Relaxed crystal structures

CaCd2F6 (Immm), relaxed in r2SCAN:
{"group": "Immm", "cell": {"a": 3.82, "b": 5.407, "c": 11.477}, "sites": [["Ca", "2a", 0, 0, 0], ["Cd", "4i", 0, 0, 0.333], ["F", "4h", 0, 0.2488, 0.5], ["F", "8l", 0, 0.2504, 0.1671]]}

CaMn2F6 (Immm), relaxed in r2SCAN:
{"group": "Immm", "cell": {"a": 3.729, "b": 5.259, "c": 11.094}, "sites": [["Ca", "2a", 0, 0, 0], ["Mn", "4i", 0, 0, 0.3316], ["F", "4h", 0, 0.2397, 0.5], ["F", "8l", 0, 0.2553, 0.171]]}

CdFe2F6 (C2/c), relaxed in r2SCAN:
{"group": "C2/c", "cell": {"a": 6.308, "b": 11.148, "c": 6.272, "beta": 110.18}, "sites": [["Cd", "4e", 0, 0.9151, 0.25], ["Fe", "4e", 0, 0.2529, 0.25], ["Fe", "4e", 0, 0.5845, 0.25], ["F", "8f", 0.1404, 0.0865, 0.143], ["F", "8f", 0.1062, 0.4145, 0.1153], ["F", "8f", 0.1291, 0.7508, 0.1185]]}
